Relaxed structures: Ba3Sr on amorphous HfO2

The learned potential PET-MAD made the oxide and the electrode by melting and quenching. DFT then relaxed the atoms toward forces of 0.1 eV/Å.

A periodic stack of oxide and electrode (Ba15Hf42O84Sr5), relaxed in r2SCAN:
146
Lattice="10.5 0 0 0 10.5 0 0 0 25.9156" pbc="T T T"
O 9.279 3.205 0.212
Hf 4.423 5.965 0.21
Hf 5.862 0.283 0.357
O 1.647 2.35 0.885
O 7.448 9.38 0.884
Hf 7.416 7.244 0.985
O 0.721 7.957 1.135
O 9.475 0.904 1.546
O 1.053 4.837 1.52
O 3.895 4.462 1.623
O 5.978 5.982 1.61
O 3.526 7.057 1.745
O 2.323 10.171 1.74
O 5.07 9.637 1.864
Hf 0.348 9.835 1.931
O 6.461 1.285 2.116
O 9.136 6.744 2.166
Hf 2.395 3.449 2.413
Hf 0.628 6.479 2.548
Hf 3.515 8.878 2.83
O 7.042 7.846 2.937
Hf 7.179 9.858 2.976
Hf 9.508 2.1 3.208
Hf 4.669 5.645 3.201
O 9.329 9.174 3.213
O 3.399 2.015 3.508
O 5.889 3.931 3.511
O 1.622 7.951 3.63
O 0.441 0.545 3.67
Hf 5.41 1.965 3.67
O 0.793 3.13 3.678
O 2.736 5.073 3.881
O 8.532 3.674 4.04
O 8.233 0.895 4.112
Hf 8.644 7.393 4.148
O 4.642 7.56 4.1
O 5.647 0.036 4.318
O 10.159 5.905 4.279
O 2.877 9.954 4.682
Hf 1.846 1.341 4.991
O 7.701 9.115 5.071
Hf 6.91 4.253 5.331
O 7.24 6.379 5.348
Hf 9.555 10.28 5.328
Hf 10.193 4.097 5.353
O 4.943 5.209 5.363
O 10.257 2.025 5.574
O 6.197 2.28 5.634
O 10.154 8.278 5.616
Hf 1.747 8.534 5.658
O 2.685 2.901 6.022
Hf 2.844 4.958 5.966
Hf 5.356 7.219 5.965
Hf 6.556 0.059 6.15
O 3.179 7.101 6.298
O 0.994 10.409 6.319
O 0.966 5.158 6.516
O 8.634 4.324 6.571
O 8.425 0.253 6.927
O 5.73 8.9 6.961
Ba 9.436 6.625 7.753
Ba 4.287 2.501 8.091
Ba 8.36 2.429 8.312
Sr 0.884 10.354 8.835
Sr 3.107 7.126 8.892
Ba 6.337 9.344 9.603
Ba 1.136 4.163 11.131
Ba 5.964 4.912 11.118
Ba 3.725 0.929 12.288
Ba 8.865 1.016 12.733
Ba 1.594 8.119 13.631
Ba 5.867 8.373 14.076
Sr 8.96 5.45 14.351
Ba 5.721 2.955 15.448
Ba 1.463 2.465 15.485
Ba 9.228 9.113 17.294
Sr 6.543 6.46 17.81
Sr 2.341 6.061 17.853
Ba 3.462 10.424 17.998
Ba 9.096 3.115 18.452
O 5.968 1.565 18.75
O 8.914 0.469 19.127
Hf 4.93 3.201 19.189
O 0.584 4.868 19.301
O 6.836 9.057 19.267
O 8.343 6.74 19.609
O 3.502 4.748 19.811
Hf 1.891 3.436 19.922
O 5.55 6.852 19.902
Hf 7.037 0.378 19.969
Hf 0.153 0.243 20.133
O 3.483 2.05 20.225
O 0.287 2.248 20.406
Hf 10.063 6.223 20.489
O 2.152 10.178 20.479
O 6.01 4.196 20.624
O 10.333 8.755 20.811
Hf 7.066 7.799 20.878
O 7.807 1.796 21.286
O 9.234 4.287 21.26
Hf 4.635 5.765 21.271
Hf 1.865 8.297 21.397
O 5.525 0.536 21.495
Hf 3.587 0.6 21.739
O 2.928 6.621 21.827
O 7.674 9.666 21.766
Hf 7.441 3.656 21.9
O 1.662 3.697 21.975
O 10.322 0.547 22.15
O 8.612 7.233 22.226
O 0.496 6.391 22.285
O 3.626 9.149 22.261
O 5.662 7.287 22.44
Hf 10.41 2.626 22.463
Hf 9.538 9.126 22.794
O 4.085 4.544 22.864
Hf 7.048 0.784 23.14
Hf 2.073 5.327 23.238
O 1.094 8.855 23.167
O 6.055 2.641 23.263
O 7.63 4.932 23.423
O 3.15 1.451 23.492
O 8.589 2.486 23.564
O 10.45 4.306 23.754
Hf 9.359 6.122 23.841
Hf 4.64 8.342 23.897
O 8.612 10.377 24.094
Hf 4.326 3.077 24.255
O 5.74 10.073 24.253
O 0.62 1.954 24.487
O 9.685 7.986 24.53
O 3.231 6.872 24.562
O 2.631 4.088 24.896
O 0.845 6.084 24.944
O 3.006 9.404 25.05
Hf 7.523 3.812 25.096
Hf 1.286 8.111 25.099
Hf 9.385 1.186 25.427
O 7.226 1.605 25.436
O 5.548 4.268 25.4
O 5.721 7.416 25.431
Hf 2.325 0.775 25.466
O 8.276 5.728 25.644
Hf 0.685 3.899 25.653
O 0.473 10.198 25.747
O 4.239 1.521 25.839

A periodic stack of oxide and electrode (Ba15Hf42O84Sr5), relaxed in r2SCAN:
146
Lattice="10.5 0 0 0 10.5 0 0 0 26.3457" pbc="T T T"
O 0.663 0.747 0.028
O 4.631 0.781 0.007
O 9.937 7.29 0.23
Hf 2.711 6.974 0.628
O 6.914 1.833 0.802
O 1.261 5.338 0.909
O 7.191 6.634 1.429
O 3.762 8.772 1.43
O 4.468 2.922 1.474
O 9.991 9.647 1.541
Hf 5.534 7.815 1.608
O 2.538 0.509 1.716
O 9.728 2.913 1.687
O 4.236 6.122 1.826
O 6.377 9.899 1.928
Hf 4.787 0.978 2.052
Hf 0.341 1.052 2.075
O 1.627 7.746 2.204
O 6.591 4.314 2.299
Hf 10.1 7.686 2.328
Hf 7.801 2.719 2.534
Hf 0.477 4.386 2.511
O 9.485 5.747 2.58
Hf 4.571 4.406 2.841
Hf 2.545 9.351 3.092
O 1.186 2.553 3.229
O 8.364 8.107 3.19
O 9.007 1.015 3.328
O 2.498 4.861 3.408
O 6.356 1.503 3.504
Hf 7.543 5.992 3.508
O 5.921 7.638 3.65
Hf 7.692 9.935 3.673
O 4.197 10.361 3.683
O 0.941 10.396 3.763
O 3.975 2.597 4.134
O 8.319 3.988 4.067
O 0.354 7.472 4.321
O 5.636 5.055 4.48
O 3.179 7.911 4.553
Hf 2.19 3.2 4.907
O 0.494 4.601 4.866
Hf 1.915 6.321 4.97
Hf 5.071 1.06 5.232
O 8.979 9.603 5.221
O 6.413 9.942 5.188
O 8.528 6.366 5.332
Hf 10.321 0.667 5.438
Hf 5.007 8.359 5.365
Hf 9.034 4.296 5.892
O 1.574 1.68 5.977
O 3.095 4.752 6.054
Hf 9.934 7.973 6.092
O 9.216 2.256 6.184
O 4.202 10.072 6.303
Hf 5.238 4.616 6.366
O 5.336 2.534 6.557
O 5.333 6.846 6.57
O 1.187 6.975 6.682
O 0.383 9.741 6.724
O 7.252 4.421 6.897
Ba 2.397 0.112 7.937
Sr 7.372 2.245 8.147
Ba 7.11 6.61 8.482
Ba 1.508 5.571 8.668
Ba 9.419 8.992 10.783
Ba 4.646 4.811 11.589
Ba 4.447 9.513 11.645
Ba 1.049 1.96 11.778
Sr 7.365 1.816 12.95
Sr 0.096 5.489 13.392
Sr 7.128 7.32 14.307
Ba 3.244 7.474 14.937
Ba 10.464 10.007 14.912
Ba 3.333 2.815 15.203
Ba 8.757 3.067 16.847
Sr 5.612 0.02 17.127
Ba 5.455 5.042 18.025
Ba 1.277 4.935 18.341
Ba 8.427 8.105 18.589
Ba 1.964 8.982 19.226
O 6.724 10.151 19.42
O 3.899 0.198 19.545
O 1.49 2.574 19.468
O 8.837 2.81 19.462
Hf 3.402 2.068 19.625
O 5.379 2.654 19.824
Hf 7.204 1.676 20.089
O 1.74 6.435 20.344
O 0.385 0.211 20.387
O 4.492 5.122 20.383
O 4.131 8.129 20.371
Hf 8.383 4.807 20.509
O 7.416 6.641 20.478
Hf 10.458 2.207 20.701
Hf 5.302 9.705 20.733
O 10.336 4.486 20.764
O 9.677 7.907 21.227
Hf 3.45 6.555 21.396
O 8.741 1.107 21.456
O 7.188 3.468 21.451
O 6.099 0.865 21.747
O 3.416 2.522 21.683
Hf 5.081 3.757 21.655
Hf 0.445 6.258 21.944
O 1.642 8.731 21.994
Hf 10.345 9.694 22.023
Hf 7.828 7.552 22.28
O 6.049 8.611 22.272
O 8.646 5.589 22.511
O 0.697 2.116 22.59
O 3.496 4.787 22.739
O 8.466 9.481 22.875
O 5.926 5.057 23.018
Hf 7.559 0.944 23.204
O 0.918 4.771 23.272
O 4.059 7.25 23.271
Hf 2.304 3.224 23.406
O 8.815 2.6 23.763
Hf 2.106 8.046 23.827
Hf 7.636 4.288 23.885
O 0.152 7.224 23.894
O 0.423 10.082 23.991
O 6.33 2.474 24.083
O 7.056 7.135 24.161
Hf 5.39 8.539 24.302
O 3.617 9.489 24.435
O 2.315 1.486 24.534
Hf 4.501 5.493 24.471
O 6.389 10.327 24.471
Hf 0.023 1.685 24.583
O 3.771 3.656 24.998
O 2.355 6.217 25.082
O 0.736 3.399 25.247
O 8.845 5.243 25.247
Hf 0.414 5.386 25.188
O 8.846 0.53 25.304
O 6.186 4.64 25.533
O 4.57 7.055 25.838
Hf 10.145 9.317 25.82
Hf 2.717 0.126 25.884
Hf 5.402 2.812 25.856
O 1.715 8.67 25.946
Hf 7.971 7.029 25.989
O 6.373 8.522 26.192
Hf 7.204 10.362 26.295

A periodic stack of oxide and electrode (Ba15Hf42O84Sr5), relaxed in r2SCAN:
146
Lattice="10.5 0 0 0 10.5 0 0 0 25.3139" pbc="T T T"
O 6.468 0.864 0.107
O 0.947 0.567 0.2
Hf 8.462 7.367 0.24
Hf 1.219 4.375 0.264
O 7.858 3.232 0.501
O 10.045 5.83 0.756
O 7.321 5.892 1.028
Hf 5.751 9.726 1.051
O 4.902 2.635 1.22
O 10.454 3.119 1.185
O 2.073 5.982 1.263
O 3.746 0.07 1.443
O 1.917 8.669 1.448
O 9.782 8.512 1.463
Hf 6.983 1.883 1.728
O 4.635 6.028 1.659
Hf 10.3 1.174 1.804
O 7.216 8.419 1.764
O 8.438 0.295 1.859
O 2.545 3.631 1.888
Hf 8.818 4.543 1.873
Hf 0.478 7.069 2.218
Hf 3.483 1.966 2.588
Hf 6.347 6.729 2.633
O 1.668 0.794 2.716
O 4.88 8.487 2.729
O 5.886 0.54 2.792
O 8.692 2.59 2.918
Hf 3.265 5.259 3.047
Hf 3.061 9.225 3.006
Hf 8.645 9.115 3.221
O 7.358 4.941 3.396
O 10.345 5.093 3.37
O 2.361 7.218 3.418
O 10.001 0.328 3.812
O 4.326 3.431 3.94
O 10.21 7.819 4.122
O 3.714 0.648 4.249
O 5.033 5.948 4.222
O 7.38 7.68 4.325
O 1.934 2.634 4.422
Hf 8.852 6.088 4.56
O 6.686 2.335 4.745
Hf 1.315 0.681 4.825
Hf 8.724 1.849 4.847
O 2.215 5.256 4.825
O 7.769 10.407 4.778
Hf 5.743 0.454 4.899
O 2.034 9.265 4.852
Hf 6.067 4.24 4.974
O 9.019 3.937 5.363
Hf 0.619 4.021 5.363
Hf 1.592 7.234 5.375
O 10.458 1.903 5.886
Hf 3.426 2.655 5.892
Hf 5.538 7.291 5.859
O 7.086 5.737 5.956
O 0.006 5.973 6.034
O 5.604 9.236 5.953
O 3.529 7.304 6.202
O 4.829 1.265 6.56
O 4.886 3.98 6.612
O 1.943 3.607 6.945
Ba 8.244 9.446 7.28
Sr 3.466 9.677 7.292
Sr 8.482 5.291 7.857
Ba 3.343 5.502 8.22
Ba 0.673 1.962 8.601
Ba 5.858 2.184 8.728
Ba 0.555 7.702 10.169
Sr 6.198 7.632 10.472
Sr 3.246 4.853 12.54
Ba 3.109 9.96 12.534
Ba 9.139 5.108 12.829
Ba 6.441 1.978 13.063
Ba 9.245 9.505 13.356
Ba 1.631 6.633 16.021
Ba 5.286 8.073 16.428
Ba 9.689 2.762 16.619
Ba 5.066 3.553 16.752
Ba 2.009 0.467 17.097
Sr 8.729 6.236 17.407
Ba 8.486 9.935 17.669
O 0.816 6.119 18.566
O 4.369 4.681 18.845
O 9.226 4.165 18.94
O 0.344 9.888 18.91
O 0.777 2.312 18.997
O 6.97 5.836 19.057
O 5.027 7.661 19.198
O 9.019 7.867 19.36
Hf 0.579 7.957 19.438
Hf 0.734 4.298 19.483
O 6.353 9.73 19.592
O 6.41 2.663 19.653
Hf 4.087 9.474 19.685
O 8.752 1.032 19.879
Hf 7.643 4.303 20.12
Hf 7.076 7.651 20.067
O 2.718 7.806 20.173
Hf 0.296 0.836 20.322
Hf 4.424 3.092 20.266
Hf 4.151 6.127 20.279
O 2.587 4.173 20.441
Hf 6.907 0.882 20.599
O 2.276 10.284 20.609
O 4.66 0.989 20.73
O 5.411 4.606 21.164
O 8.107 6.002 21.338
O 0.251 4.758 21.355
O 0.389 7.632 21.498
O 5.672 6.959 21.591
O 1.379 1.96 21.855
O 7.315 8.802 21.904
O 10.01 0.127 22.116
O 7.666 3.581 22.08
O 2.953 6.138 22.096
Hf 3.178 0.827 22.212
Hf 2.222 8.152 22.243
O 4.124 9.22 22.219
O 3.751 2.87 22.354
Hf 2.029 4.262 22.484
O 7.212 0.848 22.572
Hf 9.762 6.207 22.654
Hf 6.543 5.233 22.836
Hf 5.671 8.318 23.16
Hf 8.595 9.708 23.218
O 1.805 10.067 23.228
O 9.7 2.979 23.576
Hf 0.35 1.4 23.675
O 0.76 5.339 23.76
O 9.579 8.004 23.814
Hf 7.824 2.411 23.864
O 5.946 3.569 23.944
O 8.165 5.91 23.897
O 5.355 6.489 24.033
O 3.779 0.901 24.191
O 2.378 7.797 24.238
O 1.848 2.871 24.261
O 9.033 0.717 24.482
Hf 4.22 2.859 24.606
O 3.294 4.738 24.553
O 7.133 8.803 24.577
O 4.535 8.705 25.076
Hf 3.707 6.589 25.244
Hf 2.551 9.781 25.15

A periodic stack of oxide and electrode (Ba15Hf42O84Sr5), relaxed in r2SCAN:
146
Lattice="10.5 0 0 0 10.5 0 0 0 26.0783" pbc="T T T"
O 4.618 0.417 0.173
Hf 5.462 4.521 0.18
Hf 3.079 1.879 0.443
Hf 3.237 7.226 0.392
Hf 7.183 7.184 0.703
O 1.18 1.132 0.829
O 7.066 10.443 0.948
O 8.876 2.977 1.136
O 9.064 6.152 1.128
O 5.252 7.906 1.112
O 0.428 9.252 1.239
O 1.504 6.511 1.29
O 3.975 5.599 1.44
O 2.999 8.99 1.441
Hf 7.099 1.964 1.665
O 5.323 3.11 1.804
O 6.623 5.455 1.771
Hf 8.996 9.588 1.785
O 2.692 3.222 1.893
Hf 4.94 9.81 1.871
O 3.347 0.813 2.396
Hf 8.837 4.673 2.537
O 7.664 8.25 2.503
O 0.29 4.055 2.624
Hf 2.185 5.06 2.612
Hf 1.627 10.165 2.654
O 8.665 0.76 2.834
O 5.829 0.968 3.104
O 7.601 3.188 3.225
Hf 5.125 5.419 3.329
Hf 4.039 2.662 3.454
O 10.188 9.191 3.567
O 5.173 8.975 3.834
O 0.792 1.106 4.04
O 8.187 6.028 3.964
O 3.287 6.255 4.007
O 0.586 6.196 4.309
O 2.366 9.128 4.252
Hf 0.329 3.098 4.419
O 2.304 3.782 4.487
Hf 7.181 7.769 4.455
O 5.501 3.87 4.6
Hf 9.326 0.194 4.731
Hf 5.594 0.206 5.03
O 7.562 9.727 5.046
O 4.005 1.414 5.076
O 5.605 6.711 5.076
Hf 7.387 3.123 5.202
Hf 0.779 8.128 5.161
Hf 3.82 7.938 5.292
O 9.268 2.054 5.513
Hf 9.385 5.642 5.631
Hf 2.032 5.562 5.772
O 6.635 1.545 6.186
O 0.393 4.186 6.202
O 8.199 7.283 6.174
O 10.384 9.698 6.188
O 4.651 9.519 6.426
Ba 2.212 0.563 6.536
O 7.987 4.429 6.594
O 0.421 6.786 6.745
O 3.544 6.361 6.843
Ba 5.989 5.765 7.581
Sr 9.291 8.424 7.99
Ba 9.605 2.917 8.153
Ba 5.841 0.441 8.582
Ba 2.506 7.405 8.965
Sr 2.888 2.872 10.887
Ba 10.063 5.517 11.596
Ba 10.428 10.197 11.723
Ba 6.433 8.199 12.347
Ba 6.74 3.043 12.78
Sr 3.651 0.176 14.477
Sr 3.228 5.63 14.525
Ba 9.307 6.703 15.273
Ba 9.252 0.816 15.78
Ba 6.078 4.255 17.703
Sr 2.207 8.22 17.732
Ba 2.978 2.151 18.124
Ba 9.761 3.847 18.12
Ba 6.345 8.16 18.208
O 8.748 1.29 18.482
O 0.326 8.872 19.156
Hf 10.347 0.267 19.389
O 5.431 2.236 19.692
O 7.733 3.663 19.84
O 3.865 8.134 19.768
Hf 7.341 1.664 19.952
O 5.773 5.8 19.972
O 1.668 6.072 20.049
Hf 3.812 6.139 20.33
Hf 10.434 7.233 20.339
O 6.208 9.918 20.286
O 3.304 4.067 20.381
O 8.35 7.602 20.418
O 3.218 0.827 20.526
O 8.708 0.065 20.695
Hf 7.609 5.518 20.928
Hf 1.273 4.128 21.034
O 9.749 5.366 21.007
Hf 4.261 9.663 21.029
O 0.608 0.658 21.213
Hf 4.322 2.541 21.368
Hf 7.421 8.946 21.668
O 7.479 1.825 21.967
O 10.334 3.058 22.03
O 0.581 7.926 21.969
O 3.782 6.592 22.304
O 6.867 6.972 22.312
Hf 9.464 1.19 22.397
O 2.748 9.281 22.423
O 2.483 2.823 22.46
Hf 2.116 0.724 22.606
O 5.474 9.015 22.596
O 4.305 0.864 22.686
O 7.78 4.49 22.736
O 5.229 3.538 22.792
O 1.375 5.208 22.771
O 8.492 9.839 23.151
Hf 9.699 4.674 23.324
Hf 1.978 7.381 23.258
Hf 6.862 2.779 23.718
O 0.391 0.659 23.769
Hf 5.479 7.03 23.802
O 9.773 6.555 23.918
O 8.963 2.476 24.123
Hf 2.806 4.247 24.184
O 6.409 0.811 24.288
Hf 4.643 10.137 24.33
O 3.792 8.143 24.614
O 2.67 0.354 24.706
O 4.37 5.546 24.763
O 1.106 8.264 24.93
O 6.316 8.619 24.921
O 2.006 6.01 24.978
Hf 7.762 10.003 25.035
O 6.671 6.007 25.234
O 1.655 3.004 25.253
O 10.135 4.519 25.318
O 4.119 3.168 25.366
Hf 0.852 10.132 25.5
O 6.777 3.088 25.734
Hf 10.174 2.528 25.829
Hf 10.468 6.55 25.791
O 9.417 0.433 25.921
O 8.725 8.394 26.05

A periodic stack of oxide and electrode (Ba15Hf42O84Sr5), relaxed in r2SCAN:
146
Lattice="10.5 0 0 0 10.5 0 0 0 25.5677" pbc="T T T"
Hf 2.23 5.083 0.081
Hf 4.482 10.412 0.083
Hf 1.204 1.516 0.399
Hf 7.669 1.461 0.582
O 5.701 2.343 0.649
O 7.751 5.37 0.645
Hf 10.098 8.835 0.573
O 9.664 2.265 0.662
O 1.134 10.068 1.047
O 8.755 10.279 1.232
O 8.643 7.675 1.433
O 6.188 0.017 1.451
O 10.394 4.709 1.471
O 6.31 7.46 1.673
O 3.695 9.566 1.832
O 5.582 4.767 1.914
O 0.648 7.647 1.915
O 2.363 5.557 1.957
O 7.677 2.821 2.164
O 1.074 2.136 2.357
Hf 7.44 9.11 2.364
O 3.833 1.672 2.543
Hf 7.137 5.823 2.601
Hf 9.695 3.109 2.656
Hf 5.517 2.898 2.752
Hf 2.008 8.88 2.77
Hf 0.666 5.88 3.036
O 8.933 5.059 3.402
Hf 4.635 0.025 3.49
O 0.879 10.073 3.697
Hf 2.386 2.462 3.893
O 3.918 3.759 3.871
O 6.107 9.185 3.929
O 8.688 9.269 3.975
O 6.112 1.398 4.063
O 0.728 4.02 4.118
O 9.064 1.861 4.167
O 1.914 7.161 4.307
O 7.258 6.826 4.415
O 3.416 9.234 4.436
O 6.439 3.926 4.466
Hf 9.941 0.155 4.88
O 0.918 1.627 5.414
Hf 7.407 2.238 5.433
Hf 8.768 5.72 5.359
Hf 3.837 7.538 5.524
Hf 7.304 8.709 5.528
Hf 4.62 3.861 5.743
O 7.989 0.21 6.071
O 8.864 3.717 6.081
Hf 0.529 7.517 6.051
Hf 0.512 3.468 6.209
O 2.604 3.5 6.182
O 4.38 5.735 6.204
O 8.8 7.5 6.44
O 5.474 8.408 6.427
O 0.198 9.502 6.384
O 0.205 5.531 6.579
Ba 2.598 0.204 6.807
O 5.912 2.643 6.782
O 2.507 7.797 6.89
Ba 2.499 5.434 8.315
Ba 9.351 9.973 8.621
Ba 9.248 5.192 9.073
Ba 5.415 8.212 9.094
Ba 5.78 2.35 9.28
Ba 1.831 2.054 11.155
Sr 1.648 8.096 11.352
Ba 8.477 1.898 12.395
Ba 8.207 7.763 12.642
Ba 4.696 5.259 12.799
Ba 4.727 10.21 13.3
Sr 0.416 4.952 14.074
Ba 0.398 9.953 14.999
Ba 6.647 3.12 15.964
Ba 2.912 2.507 16.497
Sr 5.745 9.481 17.357
Sr 8.752 6.408 17.458
Ba 2.623 6.701 17.587
O 6.951 4.809 17.709
Sr 9.825 2.337 17.861
O 0.301 6.777 18.999
O 3.144 2.088 19.081
O 9.225 4.417 19.164
O 7.567 2.125 19.281
O 5.064 7.812 19.322
O 8.461 8.13 19.366
O 10.146 0.02 19.461
Hf 1.888 0.507 19.457
Hf 7.172 4.181 19.529
O 1.877 8.896 19.518
O 6.553 10.131 19.527
O 3.906 10.408 19.694
O 5.234 3.517 19.913
Hf 0.423 4.974 19.924
Hf 5.348 1.376 20.019
Hf 10.38 8.497 19.965
Hf 8.29 0.484 20.286
O 2.616 5.41 20.362
O 1.043 3.029 20.539
Hf 3.245 3.449 20.494
O 6.908 6.067 20.511
Hf 6.8 8.105 20.528
Hf 3.72 8.623 20.473
O 1.59 0.429 21.539
O 7.629 3.98 21.634
O 8.007 9.453 21.627
O 6.727 1.176 21.7
O 9.336 1.536 21.702
O 4.075 1.976 21.666
O 0.417 5.888 21.841
O 0.078 8.531 21.946
O 5.076 9.149 21.888
O 4.531 6.06 22.173
O 2.713 7.944 22.158
Hf 0.611 2.151 22.378
Hf 2.419 5.797 22.377
Hf 6.538 5.515 22.473
O 2.518 3.712 22.647
O 6.689 7.58 22.654
Hf 7.882 2.501 22.923
Hf 6.714 9.957 23.134
Hf 1.599 9.544 23.168
Hf 9.962 7.058 23.343
O 9.791 3.297 23.378
O 5.804 3.611 23.401
Hf 4.497 7.667 23.563
Hf 4.108 2.501 23.678
O 8.333 5.825 23.742
O 5.242 0.795 23.926
O 0.809 0.789 23.98
O 7.863 0.739 24.187
O 2.973 6.44 24.291
O 3.331 9.299 24.291
O 0.67 8.361 24.449
O 5.724 6.129 24.55
O 8.711 8.383 24.483
O 0.376 5.796 24.631
O 5.856 8.843 24.774
O 7.74 3.24 24.887
O 1.217 3.411 25.185
O 3.916 4.041 25.167
Hf 9.601 4.257 25.182
O 3.137 1.4 25.256
Hf 7.301 7.224 25.318
Hf 5.977 4.257 25.499

A periodic stack of oxide and electrode (Ba15Hf42O84Sr5), relaxed in r2SCAN:
146
Lattice="10.5 0 0 0 10.5 0 0 0 25.7966" pbc="T T T"
Hf 2.862 1.886 0.111
O 4.064 3.628 0.173
O 8.422 3.801 0.626
Hf 6.278 3.028 0.694
O 0.864 5.436 0.75
Hf 5.678 7 0.943
Hf 5.442 10.363 0.955
O 1.424 8.342 1.052
O 6.924 8.85 1.086
O 3.746 6.285 1.207
O 2.016 0.57 1.401
Hf 10.399 3.581 1.407
O 3.958 9.021 1.363
O 4.812 1.713 1.636
O 7.666 6.278 1.564
O 9.626 8.021 1.653
Hf 0.106 9.911 1.678
O 2.086 3.117 1.86
O 10.311 1.728 2.232
Hf 3.632 4.514 2.308
Hf 0.705 6.833 2.327
O 5.639 4.1 2.388
O 7.331 2.271 2.543
Hf 7.823 4.437 2.762
O 8.741 10.065 2.815
O 9.905 5.078 2.877
Hf 7.932 8.178 2.865
O 5.683 7.561 3.016
O 5.613 10.309 3.035
Hf 2.001 1.485 3.293
Hf 4.069 8.923 3.354
O 1.748 5.367 3.532
O 2.254 7.823 3.541
Hf 5.642 1.876 3.633
O 0.778 10.233 3.631
Hf 9.053 1.344 3.869
O 3.601 2.788 3.899
O 4.261 5.488 4.039
O 9.796 7.625 4.131
O 3.401 0.17 4.249
O 7.543 5.991 4.2
O 8.848 3.346 4.393
O 0.756 2.337 4.659
Hf 0.258 4.308 4.665
O 7.203 1.052 4.876
Hf 5.718 6.637 5.017
O 7.271 8.429 4.951
Hf 2.661 6.484 5.123
O 5.787 3.296 5.179
O 4.214 8.162 5.309
Hf 0.339 9.112 5.352
O 9.536 0.274 5.564
Hf 8.671 6.867 5.793
Hf 3.958 3.685 5.861
O 1.981 4.536 5.905
O 1.165 7.313 6.116
O 9.722 5.195 6.156
Hf 7.577 10.091 6.208
Hf 3.749 10.299 6.269
O 4.262 5.768 6.425
O 1.75 9.971 6.42
O 3.521 1.766 6.596
Sr 7.674 3.667 6.613
O 6.922 6.319 6.673
O 9.198 8.573 6.766
O 5.666 10.202 6.822
Sr 0.978 1.601 7.176
Ba 1.023 5.651 8.198
Ba 5.266 6.415 8.759
Ba 5.078 1.479 9.016
Ba 9.173 8.673 9.484
Sr 9.085 2.246 10.316
Ba 1.907 10.103 11.977
Ba 1.968 4.233 12.181
Sr 6.447 4.45 12.336
Ba 6.386 10.161 12.624
Ba 9.541 7.348 14.16
Sr 3.895 7.376 14.641
Ba 9.68 1.766 14.763
Ba 3.37 1.493 16.143
Ba 6.917 4.658 16.564
Ba 1.179 5.032 16.965
Ba 6.918 9.548 17.125
Ba 0.555 9.18 18.188
O 2.676 0.956 18.819
O 7.09 4.955 18.953
Ba 4.314 7.487 19.192
Hf 1.18 2.261 19.339
O 6.982 8.231 19.303
O 4.969 2.752 19.568
O 5.321 10.141 19.558
O 1.53 4.179 19.835
Hf 8.019 6.618 19.824
O 9.98 1.714 20
O 9.968 7.715 20.025
Hf 4.171 1.096 20.202
Hf 6.209 4.026 20.54
Hf 0.811 6.209 20.542
O 9.437 5.35 20.72
O 8.66 10.013 20.848
Hf 6.654 9.456 20.968
O 2.946 6.026 21.095
O 6.406 5.958 21.083
O 2.372 1.991 21.22
O 2.796 9.297 21.211
O 7.829 3.289 21.4
O 6.673 0.971 21.567
Hf 8.732 1.406 21.566
Hf 2.662 3.995 21.656
O 7.981 7.753 21.716
O 5.124 8.176 21.685
O 4.702 3.934 22.014
O 1.05 7.582 22.047
Hf 9.857 8.736 21.988
O 4.325 0.829 22.353
O 0.882 4.818 22.394
Hf 3.172 7.579 22.432
O 0.301 0.098 22.502
Hf 9.16 4.499 22.475
Hf 2.45 0.123 22.644
O 9.846 2.677 22.874
Hf 6.447 7.12 22.943
O 7.431 5.255 23.404
O 4.667 6.303 23.431
O 6.59 9.383 23.396
O 8.402 0.702 23.57
Hf 5.976 0.914 23.612
O 2.814 3.796 23.746
O 9.412 8.516 23.883
O 2.953 9.043 23.903
Hf 4.782 4.373 24.078
Hf 10.328 1.273 24.26
O 6.079 2.834 24.274
O 9.766 5.309 24.307
O 2.311 6.555 24.311
O 1.835 1.018 24.376
Hf 1.226 4.926 24.525
O 7.201 7.382 24.918
Hf 8.029 9.411 24.949
O 4.363 0.715 25.11
O 0.642 2.962 25.351
Hf 8.075 5.61 25.372
O 6.892 0.684 25.603
Hf 2.988 7.954 25.625
O 6.066 5.094 25.683
O 9.73 0.025 25.761
